Relaxed structures from a DFT study of an O vacancy in amorphous In-Zn oxide (In:Zn = 1:1)

They can include metastable forms and reference structures, such as a clean host or a free molecule. Learned potentials proposed many of the starting structures, and made any amorphous part.

A periodic cell (In36O89Zn36, charge +2), relaxed in r2SCAN:
161
Lattice="12.7925 0 0 0 12.7925 0 0 0 12.7925" pbc="T T T"
Zn 9.224 9.76 0.133
O 4.877 1.466 0.276
O 2.923 3.974 0.289
O 8.467 5.989 0.456
In 12.575 0.866 0.579
O 11.48 6.424 0.634
O 1.841 1.35 0.661
Zn 4.818 3.341 0.711
In 6.593 6.938 0.662
In 0.332 8.019 0.746
O 11.909 3.079 0.811
O 8.62 2.711 0.88
O 7.409 8.995 0.88
In 5.721 12.486 1.038
O 10.583 0.684 1.218
O 1.867 6.763 1.199
O 3.844 11.628 1.153
O 1.562 9.966 1.289
O 7.712 0.009 1.353
Zn 12.247 4.912 1.596
Zn 9.647 6.209 1.989
O 9.602 10.185 1.95
Zn 2.33 3.408 2.148
Zn 7.416 1.839 2.213
In 10.335 2.649 2.202
In 2.576 0.14 2.266
In 3.409 9.827 2.28
O 5.888 3.027 2.44
O 0.52 12.552 2.406
O 12.274 8.679 2.476
In 9.562 12.193 2.515
O 6.113 6.624 2.668
O 0.838 4.504 2.821
O 10.408 4.701 2.908
In 7.696 9.533 2.915
Zn 2.152 6.194 3.021
O 8.957 7.654 3.024
Zn 10.523 8.819 3.048
In 0.245 10.522 2.975
O 5.45 9.826 3.087
O 5.701 0.051 3.34
O 2.931 1.897 3.293
O 3.538 4.752 3.337
O 8.927 1.363 3.376
In 5.624 4.836 3.517
O 3.236 8.047 3.499
O 2.847 11.366 3.745
O 11.309 11.669 3.802
O 11.611 2.188 3.939
Zn 12.46 0.484 4.034
In 4.849 1.796 4.082
In 5.292 7.955 4.123
O 8.395 11.254 4.069
Zn 0.109 3.631 4.399
Zn 4.755 11.255 4.517
Zn 7.15 12.536 4.685
Zn 10.159 4.966 4.818
O 0.846 9.628 4.932
Zn 9.874 1.773 4.971
Zn 8.901 7.673 5.006
O 7.177 8.625 4.955
O 10.366 9.084 5.005
O 1.689 6.223 5.109
O 5.505 3.485 5.163
O 4.985 6.279 5.345
In 3.236 4.745 5.448
In 10.117 11.135 5.449
In 2.358 8.134 5.515
O 0.808 0.184 5.639
O 1.698 3.283 5.599
O 4.044 0.522 5.694
O 9.098 3.404 5.7
In 2 11.232 5.741
Zn 2.346 1.46 5.785
O 11.833 4.467 5.853
O 3.667 9.795 5.853
O 9.547 6.297 6.031
Zn 12.063 9.063 5.994
O 6.045 11.305 5.998
O 7.279 1.029 6.127
O 10.354 0.435 6.277
Zn 0.248 5.903 6.452
In 7.105 3.129 6.575
In 7.161 9.68 6.788
O 11.642 10.798 6.97
O 8.7 11.022 7.038
Zn 12.179 0.287 7.092
O 12.323 7.553 7.107
In 5.44 0.116 7.285
In 10.507 3.437 7.286
Zn 0.963 3.253 7.424
In 5.499 6.229 7.378
O 3.817 4.706 7.451
In 8.666 0.303 7.618
O 7.133 4.952 7.604
O 2.96 7.618 7.559
O 2.341 1.722 7.826
In 10.447 7 7.795
O 1.884 10.761 7.826
O 12.122 2.28 7.898
O 5.858 8.435 7.851
O 5.692 2.228 7.97
In 3.783 9.573 7.967
O 0.933 5.065 8.198
O 9.262 8.644 8.227
O 8.902 2.406 8.423
Zn 10.15 10.437 8.364
Zn 0.118 10.711 8.529
O 10.312 5.028 8.572
O 4.255 11.676 8.581
In 3.832 2.871 8.684
In 2.768 5.958 8.947
O 0.233 12.695 8.856
O 6.933 12.698 8.865
In 2.368 12.698 9.063
In 8.316 4.846 9.345
O 4.981 6.258 9.448
O 9.688 12.288 9.365
Zn 12.353 5.283 9.6
O 11.564 10.219 9.762
In 12.655 1.707 9.888
Zn 9.537 1.502 10.03
In 6.398 1.717 9.979
O 11.397 6.857 10.085
In 5.935 7.988 10.052
Zn 8.83 8.49 10.094
O 4.025 9.261 10.07
O 4.381 1.316 10.159
O 3.405 4.192 10.229
O 7.947 6.708 10.315
O 7.273 9.632 10.437
O 6.842 3.749 10.497
Zn 4.492 11.175 10.534
In 7.817 11.71 10.55
O 1.791 1.679 10.581
Zn 11.891 8.606 10.684
O 0.02 3.803 10.756
Zn 5.18 4.875 10.84
O 2.236 6.612 10.878
Zn 2.525 8.473 10.926
Zn 11.03 11.704 11.001
O 2.68 11.778 11.069
O 7.978 1.081 11.165
O 11.042 1.543 11.176
O 9.602 4.406 11.246
Zn 1.903 3.504 11.358
O 10.033 8.546 11.678
O 0.778 8.977 11.671
Zn 11.178 3.429 11.848
In 10.038 6.442 11.761
O 5.923 11.537 11.823
In 3.229 0.881 11.927
O 9.328 11.494 12.005
O 5.383 7.951 12.119
O 12.587 12.053 12.078
Zn 1.286 10.878 12.249
Zn 6.261 9.706 12.314
In 7.82 4.088 12.418
Zn 2.615 5.809 12.557
O 5.824 4.904 12.741
Zn 9.013 0.675 12.765

A periodic cell (In36O89Zn36, charge +2), relaxed in HSE06:
161
Lattice="12.7925 0 0 0 12.7925 0 0 0 12.7925" pbc="T T T"
Zn 9.191 9.735 0.132
O 4.846 1.455 0.286
O 2.929 3.985 0.298
O 8.467 6.013 0.468
O 11.738 6.399 0.532
In 12.553 0.84 0.587
O 1.815 1.285 0.605
In 6.566 6.935 0.615
Zn 4.831 3.341 0.69
O 11.883 3.058 0.832
In 0.417 8.021 0.756
O 8.607 2.737 0.886
O 7.369 8.979 0.883
In 5.707 12.494 1.022
O 10.559 0.668 1.216
O 2.011 6.847 1.21
O 3.854 11.622 1.184
O 1.575 9.983 1.315
O 7.688 0.011 1.359
Zn 12.23 4.891 1.61
O 9.549 10.19 1.951
In 2.562 0.143 2.239
Zn 7.409 1.849 2.204
In 10.319 2.627 2.202
Zn 2.335 3.446 2.168
Zn 9.331 6.081 2.171
In 3.401 9.845 2.314
O 5.878 3.044 2.424
O 12.239 8.722 2.398
O 0.514 12.555 2.416
In 9.546 12.19 2.524
O 6.127 6.587 2.636
O 0.833 4.533 2.839
O 10.351 4.686 2.928
In 7.671 9.553 2.908
Zn 2.171 6.209 3.024
Zn 10.5 8.803 3.006
In 0.214 10.528 2.954
O 8.911 7.68 3.052
O 5.448 9.822 3.09
O 2.942 1.9 3.236
O 5.703 0.084 3.333
O 8.922 1.365 3.377
O 3.541 4.756 3.366
In 5.618 4.827 3.519
O 3.261 8.07 3.526
O 2.846 11.399 3.757
O 11.291 11.67 3.794
O 11.601 2.194 3.937
Zn 12.445 0.482 4.04
In 4.834 1.816 4.06
In 5.314 7.933 4.079
O 8.384 11.26 4.074
Zn 0.102 3.634 4.415
Zn 4.739 11.303 4.496
Zn 7.149 12.568 4.67
Zn 10.173 4.943 4.875
O 0.841 9.62 4.902
Zn 9.867 1.769 4.985
Zn 8.903 7.728 5.038
O 7.154 8.637 4.953
O 10.382 9.096 4.965
O 5.563 3.474 5.132
O 1.701 6.245 5.118
O 4.993 6.287 5.329
In 10.111 11.121 5.447
In 3.221 4.765 5.455
In 2.376 8.149 5.512
O 0.804 0.185 5.645
O 1.706 3.287 5.598
O 4.068 0.596 5.691
O 9.119 3.393 5.744
In 1.959 11.22 5.728
Zn 2.343 1.458 5.814
O 11.844 4.458 5.904
O 3.629 9.828 5.868
O 9.572 6.333 6.016
Zn 12.058 9.047 5.976
O 6.011 11.348 5.98
O 7.298 1.026 6.137
O 10.351 0.401 6.268
Zn 0.265 5.911 6.467
In 7.115 3.118 6.571
In 7.075 9.727 6.743
O 11.622 10.765 6.966
O 8.68 10.965 7.024
Zn 12.167 0.311 7.096
O 12.321 7.549 7.105
In 5.434 0.14 7.279
In 5.512 6.24 7.346
Zn 0.954 3.273 7.418
In 10.483 3.443 7.36
O 3.839 4.697 7.427
In 8.663 0.256 7.609
O 7.106 4.944 7.584
O 2.946 7.636 7.55
O 2.349 1.732 7.837
In 10.473 6.969 7.803
O 5.841 8.455 7.825
O 1.865 10.782 7.816
O 12.122 2.304 7.919
O 5.705 2.231 7.966
In 3.746 9.591 7.961
O 0.985 5.079 8.21
O 9.334 8.588 8.321
O 8.931 2.308 8.409
Zn 10.145 10.386 8.371
Zn 0.092 10.734 8.519
O 10.166 5.052 8.568
O 4.234 11.702 8.561
In 3.848 2.858 8.687
In 2.825 5.957 8.917
O 0.227 12.716 8.852
O 6.924 12.68 8.853
In 2.351 12.695 9.045
In 8.247 4.947 9.347
O 4.968 6.271 9.405
O 9.66 12.226 9.357
Zn 12.62 5.396 9.758
O 11.581 10.208 9.78
In 6.441 1.718 9.949
In 12.689 1.73 9.886
Zn 9.559 1.429 10.024
In 5.91 8.004 10.025
O 4.008 9.262 10.044
O 11.463 6.827 10.126
O 4.433 1.349 10.175
O 3.448 4.191 10.215
Zn 8.805 8.413 10.152
O 7.759 6.736 10.304
O 7.267 9.623 10.447
O 1.828 1.676 10.543
O 6.894 3.744 10.483
Zn 4.484 11.183 10.511
In 7.802 11.685 10.536
Zn 11.906 8.6 10.693
O 0.079 3.802 10.796
Zn 5.226 4.88 10.797
O 2.184 6.567 10.837
Zn 2.525 8.432 10.904
Zn 11.017 11.655 11.02
O 2.677 11.789 11.05
O 11.076 1.56 11.146
O 7.984 1.049 11.15
O 9.644 4.474 11.3
Zn 1.962 3.484 11.364
O 10.034 8.489 11.714
O 0.813 8.977 11.68
Zn 11.204 3.424 11.84
O 5.904 11.527 11.82
In 3.241 0.871 11.9
In 10.203 6.421 11.883
O 9.302 11.464 11.997
O 5.345 7.942 12.097
O 12.559 12.025 12.11
Zn 1.284 10.883 12.244
Zn 6.238 9.691 12.302
In 7.857 4.114 12.402
Zn 2.626 5.826 12.557
O 5.854 4.897 12.705
Zn 8.982 0.635 12.767

A periodic cell (In36O89Zn36, charge +2), relaxed in r2SCAN:
161
Lattice="12.7925 0 0 0 12.7925 0 0 0 12.7925" pbc="T T T"
Zn 9.102 9.719 0.096
In 12.436 0.932 0.311
O 8.445 5.926 0.434
O 2.865 3.887 0.46
Zn 4.817 3.332 0.614
O 11.391 6.258 0.618
O 11.832 3.054 0.746
In 6.578 6.861 0.702
In 0.102 7.747 0.681
O 3.693 12.611 0.827
In 5.73 12.722 0.846
O 8.531 2.715 0.941
O 7.336 8.913 0.86
O 10.483 0.68 1.147
O 7.673 0.025 1.34
O 1.976 6.997 1.263
O 1.732 10.597 1.649
Zn 12.123 4.785 1.661
In 3.307 9.2 1.911
O 9.517 10.143 1.923
Zn 9.58 6.137 1.99
O 0.496 0.336 2.181
In 10.273 2.591 2.186
Zn 7.345 1.862 2.276
O 5.738 3.021 2.356
Zn 2.33 3.475 2.368
O 12.285 8.654 2.404
In 9.524 12.154 2.447
In 2.466 12.674 2.429
O 5.936 6.725 2.672
O 0.777 4.59 2.86
O 10.359 4.65 2.931
In 7.605 9.481 2.874
O 5.307 9.754 2.938
O 8.946 7.617 3.005
Zn 10.503 8.79 2.968
Zn 2.055 6.252 3.113
In 0.195 10.47 3.054
O 5.686 0.164 3.275
O 2.831 1.824 3.297
O 8.862 1.308 3.398
O 3.466 4.745 3.44
In 5.573 4.916 3.522
O 3.079 7.964 3.56
O 11.366 11.698 3.703
Zn 12.463 0.552 3.945
O 11.535 2.224 3.951
O 8.365 11.264 4.026
In 4.819 1.894 4.072
O 3.013 11.652 4.121
In 5.101 8.068 4.311
Zn 4.861 11.167 4.258
Zn 0.005 3.683 4.43
Zn 7.17 12.64 4.601
Zn 10.081 4.953 4.859
O 7.13 8.665 4.875
O 10.389 9.138 4.928
O 0.853 9.712 4.934
Zn 9.825 1.768 4.979
O 5.741 3.529 5.049
Zn 8.893 7.739 4.987
O 1.578 6.26 5.178
Zn 2.207 1.483 5.334
O 4.939 6.231 5.334
In 10.091 11.175 5.396
In 3.123 4.826 5.526
O 0.801 0.156 5.607
O 1.605 3.307 5.625
O 9.086 3.395 5.733
In 2.199 8.165 5.695
O 3.919 9.404 5.784
O 5.97 11.414 5.844
O 11.772 4.472 5.905
In 2.133 11.229 5.941
O 4.019 1.315 5.956
O 9.498 6.344 6.012
Zn 12.052 9.125 6
O 7.227 1.049 6.145
O 10.282 0.411 6.264
Zn 0.162 5.912 6.517
In 7.094 3.146 6.611
In 7.056 9.783 6.658
O 11.62 10.873 6.953
O 8.645 11.023 6.976
Zn 12.159 0.198 7.077
O 12.258 7.591 7.092
In 5.369 0.211 7.184
In 10.501 3.349 7.31
Zn 0.87 3.256 7.43
In 5.433 6.198 7.359
O 3.789 4.637 7.468
In 8.559 0.283 7.637
O 7.123 4.966 7.617
O 3.141 7.363 7.563
O 1.714 9.914 7.56
O 3.674 11.71 7.617
In 10.39 6.985 7.8
O 5.976 8.389 7.769
O 12.075 2.143 7.893
In 3.83 9.367 7.95
O 5.739 2.257 8.129
O 0.936 5.096 8.21
O 9.317 8.679 8.238
Zn 10.142 10.476 8.322
O 1.934 1.96 8.543
O 8.912 2.384 8.459
Zn 0.17 10.518 8.502
In 3.804 2.847 8.57
O 10.345 4.994 8.555
O 0.405 12.517 8.815
O 6.742 12.619 8.86
In 2.485 12.629 9.027
In 2.778 5.904 9.074
In 8.328 4.712 9.322
O 9.598 12.231 9.327
O 5.027 6.236 9.44
Zn 12.295 5.265 9.544
O 11.557 10.171 9.738
In 0.12 1.657 9.837
O 4.116 1.026 9.895
In 6.238 7.914 9.89
Zn 9.601 1.403 10.027
O 4.307 9.27 9.964
O 11.405 6.843 10.113
Zn 9.004 8.568 10.11
In 6.204 1.639 10.18
O 8.14 6.671 10.207
O 3.426 4.049 10.294
O 6.82 3.706 10.513
O 7.379 9.574 10.537
In 7.719 11.649 10.523
O 0.079 3.79 10.665
Zn 11.932 8.593 10.737
Zn 5.2 4.891 10.837
Zn 10.988 11.549 11.039
O 2.528 11.754 11.005
O 7.98 1.028 11.098
O 11.204 1.499 11.065
O 2.487 6.587 11.074
O 9.584 4.32 11.222
Zn 4.162 10.795 11.179
Zn 1.883 3.54 11.448
Zn 3.569 8.086 11.46
O 1.368 1.627 11.738
Zn 11.22 3.411 11.717
In 9.949 6.391 11.681
In 3.3 0.846 11.849
O 10.066 8.498 11.759
O 5.554 7.65 11.882
O 0.61 8.951 11.926
O 5.883 11.496 11.877
O 9.262 11.455 11.98
O 12.481 11.904 12.174
Zn 1.201 10.766 12.311
O 5.243 1.709 12.35
In 7.784 4.027 12.4
Zn 6.059 9.575 12.393
Zn 8.928 0.627 12.726
O 5.803 4.904 12.748
Zn 2.627 5.746 12.775
O 3.886 9.509 12.771

A periodic cell (In36O89Zn36, charge +2), relaxed in HSE06:
161
Lattice="12.7925 0 0 0 12.7925 0 0 0 12.7925" pbc="T T T"
O 3.879 9.5 0
Zn 9.085 9.722 0.09
In 12.425 0.955 0.305
O 8.43 5.923 0.44
O 2.863 3.859 0.451
Zn 4.819 3.335 0.612
O 11.795 3.055 0.732
O 11.357 6.257 0.669
In 6.574 6.858 0.699
In 0.072 7.73 0.698
O 3.701 12.614 0.845
In 5.732 12.733 0.793
O 8.516 2.709 0.934
O 7.316 8.912 0.875
O 10.473 0.677 1.152
O 7.648 0.018 1.347
O 1.858 6.865 1.26
Zn 12.114 4.764 1.682
O 1.72 10.641 1.695
O 9.5 10.167 1.915
Zn 9.584 6.139 1.992
In 3.366 9.351 1.96
O 0.543 0.49 2.15
In 10.256 2.584 2.179
Zn 7.335 1.861 2.273
O 5.734 3.041 2.362
Zn 2.323 3.47 2.372
O 12.282 8.646 2.417
In 2.462 12.712 2.44
In 9.532 12.162 2.453
O 5.941 6.708 2.669
O 0.76 4.543 2.884
O 10.326 4.626 2.932
In 7.616 9.5 2.865
O 5.316 9.791 2.947
O 8.952 7.643 2.978
Zn 10.499 8.829 2.96
Zn 2.048 6.241 3.103
In 0.225 10.408 3.111
O 5.71 0.202 3.304
O 2.866 1.833 3.317
O 8.857 1.301 3.397
O 3.466 4.743 3.465
In 5.565 4.918 3.531
O 3.103 7.992 3.503
O 11.409 11.671 3.688
Zn 12.472 0.548 3.905
O 11.516 2.208 3.947
O 8.391 11.273 4.028
In 4.839 1.919 4.084
O 3.006 11.622 4.096
Zn 4.885 11.243 4.24
In 5.114 8.068 4.281
Zn 12.777 3.661 4.454
Zn 7.205 12.662 4.604
Zn 10.061 4.916 4.863
Zn 8.893 7.759 4.945
O 7.121 8.689 4.85
O 10.408 9.142 4.928
Zn 9.829 1.754 4.982
O 5.797 3.536 5.04
O 0.884 9.679 4.972
O 1.59 6.275 5.165
Zn 2.225 1.496 5.342
O 4.933 6.255 5.337
In 10.105 11.165 5.399
In 3.107 4.834 5.532
O 0.829 0.146 5.588
O 1.605 3.313 5.644
In 2.254 8.154 5.654
O 9.102 3.368 5.767
O 3.93 9.398 5.793
O 5.973 11.435 5.843
O 4.044 1.319 5.949
O 11.759 4.48 5.922
In 2.165 11.229 5.946
O 9.425 6.331 5.961
Zn 12.065 9.117 6.03
O 7.244 1.05 6.166
O 10.286 0.38 6.254
Zn 0.176 5.915 6.515
In 7.111 3.137 6.624
In 7.02 9.799 6.631
O 11.624 10.862 6.958
O 8.639 10.992 6.962
Zn 12.179 0.204 7.055
O 12.204 7.557 7.092
In 5.378 0.22 7.182
In 10.5 3.357 7.342
In 5.46 6.19 7.344
Zn 0.876 3.266 7.45
O 3.802 4.642 7.452
In 8.567 0.256 7.629
O 7.126 4.949 7.63
O 3.105 7.376 7.561
O 1.732 9.97 7.589
O 3.684 11.738 7.614
In 10.33 6.957 7.715
O 5.983 8.392 7.757
O 12.078 2.152 7.89
In 3.804 9.354 7.956
O 5.733 2.258 8.131
O 0.955 5.113 8.213
O 9.352 8.65 8.262
Zn 10.149 10.453 8.323
O 1.952 1.971 8.546
O 8.93 2.354 8.453
O 10.312 5.022 8.549
Zn 0.172 10.556 8.521
In 3.812 2.858 8.567
O 0.429 12.546 8.806
O 6.741 12.619 8.851
In 2.502 12.646 9.024
In 2.8 5.914 9.063
In 8.318 4.732 9.342
O 9.573 12.205 9.315
O 5.038 6.243 9.412
Zn 12.333 5.292 9.556
In 0.119 1.655 9.829
O 11.566 10.172 9.754
O 4.117 1.037 9.909
In 6.226 7.924 9.877
Zn 9.585 1.372 10.025
O 4.304 9.26 9.956
Zn 8.99 8.528 10.119
In 6.204 1.635 10.167
O 8.109 6.667 10.216
O 11.447 6.796 10.242
O 3.438 4.06 10.272
O 6.831 3.694 10.516
O 7.374 9.571 10.522
In 7.71 11.639 10.503
O 0.084 3.77 10.644
Zn 11.915 8.588 10.749
Zn 5.215 4.896 10.818
O 11.202 1.499 11.043
O 2.529 11.757 10.996
O 7.958 1.003 11.092
O 2.515 6.576 11.06
Zn 10.98 11.538 11.056
O 9.571 4.33 11.228
Zn 4.143 10.774 11.184
Zn 1.899 3.511 11.415
Zn 3.584 8.075 11.476
O 1.376 1.612 11.713
Zn 11.216 3.408 11.691
In 9.953 6.383 11.715
O 10.042 8.485 11.772
In 3.294 0.827 11.852
O 5.566 7.65 11.877
O 5.873 11.483 11.864
O 0.574 8.953 11.972
O 9.24 11.453 11.968
O 12.469 11.931 12.184
O 5.227 1.7 12.349
Zn 1.164 10.769 12.309
In 7.784 4.032 12.404
Zn 6.072 9.568 12.376
Zn 8.904 0.609 12.732
O 5.811 4.903 12.734
Zn 2.592 5.715 12.755

A periodic cell (In36O89Zn36, charge +2), relaxed in r2SCAN:
161
Lattice="12.7925 0 0 0 12.7925 0 0 0 12.7925" pbc="T T T"
O 3.919 9.573 0.015
Zn 9.118 9.718 0.098
In 12.45 0.989 0.288
O 8.441 5.935 0.432
O 2.895 3.807 0.48
Zn 4.841 3.337 0.648
O 11.298 6.239 0.617
O 11.884 3.128 0.719
In 6.584 6.865 0.74
In 12.774 7.77 0.651
In 5.778 12.75 0.835
O 8.6 2.729 0.927
O 7.366 8.917 0.871
O 3.734 12.564 0.851
O 10.517 0.73 1.184
O 7.715 0.053 1.333
O 1.362 6.362 1.254
Zn 12.427 4.875 1.529
O 1.626 10.719 1.593
O 9.538 10.132 1.93
Zn 9.632 6.105 1.977
In 3.421 9.649 2.014
O 0.55 0.612 2.156
In 10.356 2.664 2.188
Zn 7.404 1.912 2.26
O 5.799 3.062 2.381
Zn 2.341 3.475 2.406
O 12.271 8.603 2.436
In 9.549 12.148 2.427
In 2.446 12.761 2.416
O 5.994 6.757 2.718
In 7.622 9.438 2.903
O 0.768 4.441 2.983
O 10.29 4.629 2.998
O 8.957 7.578 3.024
Zn 10.487 8.768 2.988
O 5.401 9.835 2.974
Zn 2.04 6.31 3.125
In 0.216 10.387 3.091
O 3.141 7.966 3.155
O 5.757 0.221 3.266
O 2.903 1.83 3.339
O 8.822 1.263 3.446
O 3.486 4.773 3.442
In 5.591 4.962 3.552
O 11.408 11.681 3.675
Zn 12.493 0.524 3.911
O 3.091 11.416 3.872
O 11.508 2.161 3.982
O 8.378 11.264 4.027
In 4.877 1.936 4.081
Zn 5.015 11.342 4.19
In 4.942 8.1 4.292
Zn 12.785 3.574 4.473
Zn 7.314 12.772 4.542
Zn 10.079 4.95 4.883
O 7.093 8.613 4.881
O 10.335 9.155 4.935
Zn 9.821 1.785 4.986
Zn 8.854 7.692 5.008
O 0.842 9.695 4.964
O 5.729 3.571 5.094
O 1.635 6.317 5.186
Zn 2.246 1.489 5.362
O 4.915 6.272 5.36
In 10.09 11.206 5.384
O 0.911 0.078 5.542
In 3.142 4.849 5.528
O 1.649 3.297 5.678
O 9.089 3.4 5.773
O 3.726 9.293 5.79
In 2.287 11.122 5.824
O 4.067 1.177 5.89
O 11.774 4.405 5.924
O 5.977 11.4 5.852
O 9.652 6.395 6.037
Zn 11.977 9.154 5.958
O 7.253 1.055 6.161
In 1.892 8.135 6.178
O 10.309 0.417 6.267
Zn 0.174 5.804 6.449
In 7.107 3.156 6.633
In 7.082 9.782 6.613
O 11.631 10.885 6.942
Zn 12.23 0.176 7.023
O 12.465 7.606 6.992
O 8.664 11.021 6.992
In 5.418 0.19 7.186
In 10.519 3.316 7.338
In 5.445 6.211 7.376
Zn 0.906 3.253 7.474
O 3.804 4.653 7.488
In 8.591 0.281 7.649
O 7.15 4.992 7.614
O 1.735 9.903 7.575
O 3.718 11.665 7.613
O 3.14 7.382 7.745
In 10.551 6.995 7.828
O 5.985 8.42 7.775
O 12.114 2.115 7.888
In 3.909 9.39 7.975
O 5.747 2.258 8.12
O 0.958 5.107 8.21
O 9.447 8.668 8.23
Zn 10.171 10.497 8.323
O 8.925 2.375 8.472
Zn 0.195 10.545 8.487
O 1.979 1.952 8.551
In 3.832 2.866 8.598
O 10.393 4.986 8.555
O 0.456 12.518 8.781
O 6.775 12.633 8.873
In 2.533 12.624 9.009
In 2.804 5.881 9.156
In 8.355 4.748 9.317
O 9.627 12.237 9.347
O 5.081 6.235 9.464
Zn 12.318 5.245 9.554
O 11.597 10.194 9.734
In 0.14 1.623 9.835
O 4.152 1.026 9.908
In 6.253 7.937 9.917
Zn 9.614 1.417 10.044
O 4.348 9.275 10
O 11.44 6.867 10.058
Zn 9.042 8.583 10.082
In 6.235 1.65 10.178
O 8.169 6.699 10.206
O 3.447 4.057 10.324
O 6.847 3.716 10.511
O 7.431 9.583 10.522
In 7.744 11.658 10.546
O 0.121 3.785 10.664
Zn 11.962 8.61 10.716
Zn 5.237 4.906 10.866
Zn 10.987 11.562 11.032
O 2.546 11.756 10.993
O 8 1.039 11.115
O 11.221 1.538 11.067
O 2.546 6.608 11.144
O 9.598 4.343 11.199
Zn 4.183 10.804 11.197
Zn 1.91 3.492 11.465
Zn 3.612 8.109 11.543
O 1.399 1.599 11.71
Zn 11.238 3.456 11.707
In 9.935 6.414 11.677
O 10.11 8.516 11.748
In 3.332 0.821 11.862
O 5.58 7.674 11.915
O 0.621 8.96 11.942
O 5.919 11.506 11.879
O 9.286 11.471 12.007
O 12.482 11.962 12.137
Zn 1.176 10.798 12.301
O 5.258 1.711 12.37
In 7.808 4.043 12.405
Zn 6.074 9.593 12.437
Zn 8.974 0.68 12.739
O 5.822 4.903 12.763
Zn 2.542 5.656 12.762

A periodic cell (In36O89Zn36, charge +2), relaxed in HSE06:
161
Lattice="12.7925 0 0 0 12.7925 0 0 0 12.7925" pbc="T T T"
Zn 9.094 9.708 0.096
In 12.437 0.969 0.31
O 8.439 5.933 0.429
O 2.892 3.823 0.466
Zn 4.841 3.341 0.631
O 11.323 6.239 0.642
O 11.828 3.071 0.74
In 6.579 6.852 0.724
In 0.015 7.741 0.691
O 3.741 12.606 0.846
In 5.772 12.755 0.759
O 8.551 2.719 0.934
O 7.336 8.9 0.875
O 10.49 0.686 1.173
O 7.671 0.039 1.344
O 1.569 6.574 1.282
O 1.697 10.694 1.641
Zn 12.208 4.804 1.669
O 9.476 10.152 1.93
Zn 9.599 6.123 1.986
In 3.446 9.552 1.969
O 0.562 0.544 2.152
In 10.291 2.603 2.187
Zn 7.354 1.889 2.271
O 5.761 3.074 2.377
Zn 2.338 3.506 2.398
O 12.249 8.662 2.408
In 9.531 12.149 2.447
In 2.474 12.761 2.425
O 5.987 6.737 2.696
In 7.6 9.445 2.89
O 0.759 4.49 2.952
O 10.34 4.624 2.951
O 8.958 7.606 3.017
Zn 10.476 8.825 2.985
O 5.383 9.845 2.975
Zn 2.067 6.334 3.147
In 0.247 10.396 3.096
O 3.174 7.997 3.241
O 5.764 0.272 3.309
O 2.894 1.846 3.335
O 8.844 1.29 3.418
O 3.485 4.773 3.48
In 5.582 4.965 3.552
O 11.413 11.661 3.676
Zn 12.489 0.516 3.904
O 11.516 2.166 3.957
O 8.386 11.278 4.041
O 3.075 11.537 3.974
In 4.859 1.968 4.095
Zn 4.99 11.365 4.172
In 4.965 8.114 4.327
Zn 0.009 3.582 4.462
Zn 7.283 12.747 4.579
Zn 10.101 4.928 4.874
O 7.088 8.64 4.871
O 10.341 9.167 4.938
Zn 9.835 1.769 4.983
Zn 8.865 7.716 4.993
O 0.854 9.698 4.967
O 5.806 3.572 5.063
O 1.643 6.337 5.202
Zn 2.251 1.491 5.36
O 4.932 6.279 5.37
In 10.092 11.201 5.394
In 3.128 4.87 5.544
O 0.896 0.098 5.561
O 1.648 3.312 5.674
O 9.117 3.386 5.775
O 3.739 9.303 5.815
O 5.965 11.426 5.848
O 4.074 1.279 5.941
O 11.783 4.408 5.922
In 2.264 11.14 5.858
O 9.635 6.388 6.003
Zn 11.987 9.159 5.96
O 7.265 1.058 6.179
In 1.911 8.154 6.165
O 10.304 0.4 6.263
Zn 0.183 5.812 6.46
In 7.13 3.148 6.629
In 7.05 9.808 6.599
O 11.628 10.882 6.95
Zn 12.229 0.188 7.029
O 12.431 7.597 6.991
O 8.651 11.003 6.982
In 5.407 0.209 7.184
In 10.524 3.323 7.347
In 5.482 6.185 7.364
Zn 0.907 3.252 7.472
O 3.819 4.653 7.474
In 8.588 0.267 7.643
O 7.173 4.971 7.617
O 1.731 9.909 7.574
O 3.703 11.69 7.609
In 10.529 6.98 7.79
O 3.108 7.391 7.751
O 5.993 8.422 7.757
O 12.112 2.127 7.897
In 3.899 9.379 7.971
O 5.758 2.268 8.128
O 0.968 5.108 8.214
O 9.475 8.649 8.248
Zn 10.175 10.483 8.326
O 8.95 2.353 8.463
O 10.378 4.997 8.543
Zn 0.189 10.566 8.498
O 1.985 1.964 8.561
In 3.839 2.86 8.572
O 0.469 12.535 8.79
O 6.763 12.629 8.857
In 2.537 12.643 9.011
In 2.82 5.875 9.136
In 8.364 4.751 9.327
O 9.597 12.215 9.329
O 5.1 6.235 9.43
Zn 12.337 5.257 9.563
In 0.144 1.634 9.839
O 11.6 10.19 9.753
O 4.153 1.029 9.899
In 6.261 7.93 9.89
Zn 9.611 1.382 10.039
O 4.358 9.273 9.976
O 11.438 6.844 10.103
Zn 9.04 8.547 10.09
In 6.238 1.647 10.163
O 8.161 6.683 10.206
O 3.467 4.051 10.29
O 6.876 3.703 10.508
O 7.426 9.572 10.502
In 7.738 11.642 10.511
O 0.119 3.775 10.662
Zn 11.95 8.599 10.736
Zn 5.256 4.896 10.835
O 2.552 11.764 10.985
O 7.983 1.008 11.1
O 11.226 1.516 11.052
O 2.564 6.577 11.115
Zn 10.995 11.534 11.066
O 9.608 4.347 11.216
Zn 4.172 10.793 11.181
Zn 1.925 3.493 11.444
Zn 3.631 8.084 11.496
O 1.399 1.6 11.709
Zn 11.245 3.425 11.708
In 9.954 6.402 11.693
In 3.321 0.824 11.845
O 10.088 8.494 11.764
O 5.597 7.65 11.885
O 5.916 11.487 11.852
O 0.591 8.948 11.976
O 9.263 11.45 11.983
O 12.486 11.951 12.175
O 5.247 1.711 12.338
Zn 1.169 10.776 12.326
In 7.817 4.043 12.402
Zn 6.086 9.57 12.394
Zn 8.937 0.625 12.738
O 5.839 4.895 12.738
Zn 2.561 5.682 12.78
O 3.93 9.543 12.782
